Crystal record: CoInGe (P4/nmm)

This crystal was modelled from CoGaGe (P4/nmm; itself a constructed crystal) by replacing Ga by In.

PBEsol: plane-wave DFT (VASP), gave the structure
MACE-MPA-0: machine-learned potential, relaxed for itself
r2SCAN: meta-GGA DFT (VASP), relaxed for itself

Computing times, on virtual CPUs of a shared Intel Xeon server
Method | k-points | One run
PBEsol (VASP) | 10×10×7 | not given
r2SCAN (VASP) | 10×10×7 | not given
MACE-MPA-0 | n/a | under 1 s on 1 CPU
PBEsol+DMFT (w2dynamics) | 12×12×8 | 5.2 min on 8 CPUs
One run is the wall time to compute the 6-atom cell from scratch, at fixed geometry with those k-points, plus any analysis of its bands, orbitals and charges, which differs between methods. DMFT's k-points and times are for primitive cells, which can have fewer atoms, and one run covers its bands and all the iterations of its loop.

The anisotropy is the energy with the spins across an axis, as a mean over such directions, less that with them along it. Here that axis is the crystal's main axis of symmetry. It is the spin-orbit part alone, with no dipolar or shape energy, for a perfectly ordered crystal at 0 K, from the magnetic force theorem on a finer k-mesh than the one listed (in the first method, 16×16×11). In tests on 17 metals, PBEsol gave the measured sign for 16, but came within a factor of two for only 10. Bulk CoInGe was computed with parallel spins. At its relaxed geometry under PBEsol, the lower of two antiparallel starts ends within 15 meV per magnetic atom, so the true order is left open.

The crystal is tetragonal, P4/nmm (No. 129, origin choice 1), with a = 4.081 Å, c = 5.834 Å. Its sites are Co 2a (0, 0, 0); In 2c (1/2, 0, 0.309); Ge 2c (0, 1/2, 0.225).

Property | PBEsol | MACE-MPA-0 | r2SCAN
Formation energy (eV/atom) | −0.116 | −0.044 | −0.032
Spin moment per atom (μB) | 0.19 | n/a | 0.24
Volume per atom (Å³) | 16.20 | 17.01 | 16.53
Magnetocrystalline anisotropy (positive for an easy axis), in meV/atom | 0.041 | n/a | n/a

It has no band gap in PBEsol, and the states at the Fermi level are mainly Co d. Dynamical mean-field theory (PBEsol+DMFT in w2dynamics; U = 7.3 eV and J = 0.88 eV on Co d) describes the paramagnet at 600 K. Such results depend on U and J. The paramagnet is a Fermi liquid. It has a mass enhancement of 1.6 and no large unscreened d moment.

At 0 K, MACE-MPA-0 finds no imaginary vibration in a supercell of 48 atoms.